Relaxed structures from a DFT study of a free-standing (100) film of 7 cation layers cut from anatase (I41/amd) TiO2; bare

They can include metastable forms, forms that only their symmetry keeps from distorting, and reference structures, such as a clean host or a free molecule. Many lattices were held, and may come from another functional. Learned potentials proposed many of the starting structures, and made any amorphous part.

A film (28 O and 14 Ti atoms), relaxed in r2SCAN+rVV10:
42
Lattice="3.7747 0 0 0 9.5298 0 0 0 25.8" pbc="T T F"
O 1.888 0.359 7.012
O 0.001 2.014 7.014
O 1.888 4.225 7.226
O 0.001 7.677 7.223
Ti 1.888 2.421 7.349
Ti 0.001 9.481 7.347
Ti 1.888 4.757 9.005
Ti 0.001 7.142 9.001
O 1.888 2.665 9.123
O 0.001 5.166 9.065
O 1.888 6.734 9.062
O 0.001 9.234 9.121
O 1.889 0.382 11.039
O 0.001 1.981 11.04
O 1.888 4.325 10.989
O 0.001 7.569 10.986
Ti 1.889 2.382 11.051
Ti 0.001 9.509 11.05
O 1.889 2.77 12.9
Ti 1.888 4.756 12.899
O 0.001 5.157 12.899
O 1.888 6.735 12.898
Ti 0.001 7.134 12.899
O 0.002 9.121 12.898
Ti 1.889 2.384 14.749
Ti 0.002 9.51 14.745
O 1.889 0.383 14.757
O 0.002 1.982 14.761
O 1.889 4.326 14.81
O 0.002 7.57 14.81
O 1.89 2.668 16.677
O 0.002 5.168 16.732
O 1.889 6.737 16.736
O 0.003 9.235 16.674
Ti 1.889 4.76 16.793
Ti 0.002 7.145 16.797
Ti 0.003 9.485 18.449
Ti 1.89 2.425 18.452
O 1.89 4.23 18.572
O 0.002 7.681 18.574
O 1.89 0.363 18.782
O 0.003 2.017 18.788
